Relaxed surfaces of YAuO3 (Pbcm)

Miller indices refer to the conventional cell with roughly a = 3.8 Å, b = 12.8 Å, c = 5.5 Å. A slab's termination, or an adsorbate's site, needn't be the most stable one. Unless it was free, the lattice is the bulk crystal's, which may come from another functional.

A (010) slab (4 Au, 12 O and 4 Y atoms), relaxed in r2SCAN:
20
Lattice="3.7886 0 0 0 5.5366 0 0 0 26.1165" pbc="T T F"
O 1.086 0.106 7.642
O 1.086 2.663 7.642
Y 3.032 1.384 7.989
Au 1.731 4.152 8.741
O 2.692 2.771 9.882
O 2.692 5.533 9.882
Au 1.682 1.384 10.91
O 0.925 0 12.098
O 0.925 2.768 12.098
Y 2.892 4.152 12.063
O 2.864 0 14.018
O 2.864 2.769 14.018
Y 0.897 1.384 14.053
Au 2.106 4.152 15.207
O 1.096 0.003 16.235
O 1.096 2.765 16.235
Au 2.058 1.384 17.375
Y 0.757 4.152 18.127
O 2.703 2.874 18.475
O 2.703 5.431 18.475

A (100) slab (12 Au, 36 O and 12 Y atoms), relaxed in r2SCAN with the first 20 atoms held:
60
Lattice="5.5366 0 0 0 12.7476 0 0 0 24.8679" pbc="T T F"
Y 1.384 0.975 11.439
Y 4.152 5.398 11.439
O 0.002 7.339 11.465
O 2.766 7.339 11.465
O 2.77 11.782 11.465
O 5.535 11.782 11.465
O 0 3.187 11.654
O 2.768 3.187 11.654
Au 4.152 8.534 12.216
Au 1.384 10.587 12.216
Au 4.152 2.161 12.652
Au 1.384 4.213 12.652
O 0 9.561 13.214
O 2.768 9.561 13.214
O 0.002 0.966 13.403
O 2.766 0.966 13.403
O 2.77 5.408 13.403
O 5.535 5.408 13.403
Y 1.384 7.349 13.429
Y 4.152 11.772 13.429
O 0 3.187 7.732
O 2.768 3.187 7.732
O 2.794 7.167 7.715
O 5.511 7.167 7.715
O 0.026 11.955 7.715
O 2.743 11.955 7.715
Y 1.384 0.918 7.895
Y 4.152 5.456 7.895
Au 4.152 8.45 8.356
Au 1.384 10.671 8.356
Au 4.152 2.202 8.795
Au 1.384 4.171 8.795
O 0 9.561 9.297
O 2.768 9.561 9.297
Y 1.384 7.433 9.549
Y 4.152 11.689 9.549
O 2.78 1.063 9.646
O 5.525 1.063 9.646
O 0.011 5.311 9.646
O 2.757 5.311 9.646
O 2.78 7.437 15.222
O 5.525 7.437 15.222
O 0.011 11.685 15.222
O 2.757 11.685 15.222
Y 1.384 1.059 15.319
Y 4.152 5.315 15.319
O 0 3.187 15.571
O 2.768 3.187 15.571
Au 4.152 8.576 16.073
Au 1.384 10.545 16.073
Au 4.152 2.076 16.512
Au 1.384 4.298 16.512
Y 1.384 7.292 16.972
Y 4.152 11.83 16.972
O 0 9.561 17.136
O 2.768 9.561 17.136
O 2.794 0.793 17.153
O 5.511 0.793 17.153
O 0.026 5.581 17.153
O 2.743 5.581 17.153

A (111) slab (16 Au, 48 O and 16 Y atoms), relaxed in r2SCAN:
80
Lattice="6.7087 0 0 2.1395 13.1254 0 0 0 27.1791" pbc="T T F"
O 1.392 4.996 7.821
Au 6.311 5.86 7.974
O 4.749 7.077 8.023
O 3.779 0.465 8.082
O 0.41 2.157 8.549
O 8.122 8.691 8.521
Y 2.666 6.807 8.822
O 4.899 11.009 8.8
Au 1.937 3.386 8.901
Y 1.664 0.177 8.975
O 3.726 4.297 9.093
Au 6.588 12.002 9.079
Y 5.015 1.934 9.271
Y 5.815 8.842 9.307
O 8.277 13.01 9.538
O 6.883 6.641 9.631
O 2.66 1.923 10.044
O 3.744 8.46 10.106
Au 2.134 9.609 10.125
O 7.122 10.57 10.371
O 5.98 4.044 10.721
Au 4.226 4.962 10.911
O 2.606 6.128 10.996
O 3.813 12.819 11.121
O 4.953 1.494 11.512
O 6.067 8.046 11.488
Y 7.174 5.95 11.812
O 2.72 10.349 11.903
Y 8.224 12.502 11.862
Au 6.516 2.616 12.008
Au 4.481 11.266 12.131
O 1.522 3.598 12.249
Y 2.776 1.367 12.279
Y 3.805 7.862 12.348
O 4.886 5.812 12.588
O 6.074 12.349 12.611
O 0.496 1.108 13.069
O 1.649 7.686 13.052
Au 6.771 8.881 13.129
O 5.027 9.819 13.386
O 3.822 3.307 13.793
Au 2.077 4.245 14.05
O 7.199 5.44 14.127
O 8.352 12.017 14.11
O 2.774 0.777 14.568
O 3.962 7.313 14.591
Y 5.043 5.264 14.831
O 7.326 9.527 14.93
Y 6.072 11.759 14.9
Au 4.367 1.86 15.048
Au 2.332 10.509 15.171
Y 0.624 0.623 15.317
O 6.128 2.776 15.276
Y 1.675 7.175 15.367
O 2.781 5.08 15.691
O 3.895 11.632 15.667
O 5.035 0.306 16.058
O 6.242 6.997 16.183
Au 4.622 8.164 16.268
O 2.868 9.081 16.458
O 1.726 2.556 16.809
Au 6.714 3.516 17.054
O 5.104 4.665 17.073
O 6.188 11.202 17.135
O 1.965 6.485 17.548
O 0.571 0.115 17.641
Y 3.033 4.284 17.872
Y 3.834 11.191 17.908
Au 2.26 1.123 18.1
O 5.122 8.829 18.086
Y 7.184 12.949 18.204
Au 6.911 9.739 18.278
O 3.949 2.116 18.379
Y 6.182 6.318 18.357
O 8.438 10.968 18.63
O 0.726 4.434 18.658
O 5.07 12.661 19.097
O 4.099 6.049 19.156
Au 2.537 7.265 19.205
O 7.457 8.129 19.358

A (101) slab (16 Au, 48 O and 16 Y atoms), relaxed in r2SCAN:
80
Lattice="6.7087 0 0 0 12.7476 0 0 0 27.8448" pbc="T T F"
O 2.717 5.546 7.672
O 6.085 7.2 7.71
O 6.049 3.468 7.875
Au 4.278 4.35 7.855
Y 0.64 5.506 8.475
Y 3.949 7.46 8.645
Au 0.027 8.535 9.042
O 5.02 9.522 8.956
O 4.904 0.913 9.233
O 1.583 11.869 9.242
Au 6.485 2.144 9.324
O 4.885 5.446 9.314
O 1.74 7.487 9.283
O 1.595 3.039 9.36
Y 2.786 0.885 10.02
Y 6.019 11.705 10.021
O 0.534 9.665 10.607
Au 2.289 10.598 10.587
O 0.519 5.373 10.743
O 0.413 0.958 10.771
O 3.999 7.23 10.834
O 3.897 11.73 10.829
Au 2.108 4.174 10.941
O 3.863 3.25 10.966
Y 5.083 5.327 11.627
Y 1.668 7.353 11.626
O 2.869 9.439 12.138
Au 4.639 8.5 12.186
O 2.766 0.996 12.307
O 6.193 11.788 12.305
O 2.773 5.389 12.359
O 6.238 7.338 12.427
Au 4.363 2.149 12.54
O 6.105 3.129 12.564
Y 0.588 0.96 13.03
Y 3.943 11.733 13.173
O 5.145 9.628 13.739
Au 0.188 10.569 13.691
O 5.03 0.906 13.916
O 1.823 7.28 13.929
O 1.783 11.735 13.876
O 5.07 5.361 13.969
O 1.709 3.254 14.106
Au 6.666 4.196 14.154
Y 2.911 5.359 14.672
Y 6.266 7.333 14.815
Au 2.49 8.523 15.305
O 0.749 9.503 15.281
O 0.616 0.965 15.418
O 0.661 5.414 15.54
O 4.088 7.369 15.538
O 4.081 11.763 15.486
Au 2.215 2.126 15.658
O 3.985 3.065 15.707
Y 5.186 0.979 16.219
Y 1.771 11.701 16.218
O 2.991 9.624 16.879
Au 4.745 10.548 16.904
O 2.855 0.856 17.011
O 2.956 5.356 17.016
O 6.441 7.331 17.074
O 6.334 11.747 17.102
O 6.319 3.291 17.238
Au 4.565 4.225 17.258
Y 0.834 5.331 17.823
Y 4.068 7.258 17.825
Au 0.369 8.518 18.521
O 5.259 9.412 18.485
O 1.969 11.82 18.53
O 5.114 1.113 18.562
O 5.271 5.495 18.603
O 1.95 7.287 18.612
Au 0.118 2.162 18.803
O 1.834 3.148 18.889
Y 2.905 1.087 19.2
Y 6.214 11.88 19.369
O 0.805 9.842 19.97
Au 2.576 10.724 19.99
O 0.769 0.826 20.135
O 4.137 11.92 20.173
